Relaxed surfaces of HgNiO2 (R-3m)

Miller indices refer to the conventional cell with roughly a = 3.2 Å, c = 18.0 Å. A slab's termination, or an adsorbate's site, needn't be the most stable one. Unless it was free, the lattice is the bulk crystal's, which may come from another functional.

A (01-12) slab (8 Hg, 8 Ni and 16 O atoms), relaxed in r2SCAN+U:
32
Lattice="6.3231 0 0 3.1615 6.2915 0 0 0 23.0634" pbc="T T F"
O 4.743 3.634 7.226
O 7.905 3.634 7.226
Hg 4.742 5.583 7.557
Hg 7.904 5.583 7.557
Ni 3.164 2.51 7.777
Ni 6.325 2.51 7.777
O 1.581 1.215 8.096
O 4.743 1.215 8.096
O 3.157 2.745 9.774
O 6.319 2.745 9.774
Ni 1.575 1.51 10.239
Ni 4.736 1.51 10.239
Hg 3.16 4.677 10.235
Hg 6.322 4.677 10.234
O 3.156 0.295 10.75
O 6.318 0.295 10.75
O 1.586 1.853 12.313
O 4.748 1.853 12.313
Ni 3.168 0.638 12.825
Ni 6.329 0.638 12.825
Hg 4.743 3.763 12.829
Hg 7.905 3.763 12.829
O 4.747 5.694 13.29
O 7.908 5.694 13.29
O 3.161 0.933 14.967
O 6.323 0.933 14.967
Ni 4.74 5.93 15.286
Ni 7.902 5.93 15.286
Hg 3.162 2.856 15.506
Hg 6.323 2.856 15.506
O 3.161 4.805 15.837
O 6.322 4.805 15.837
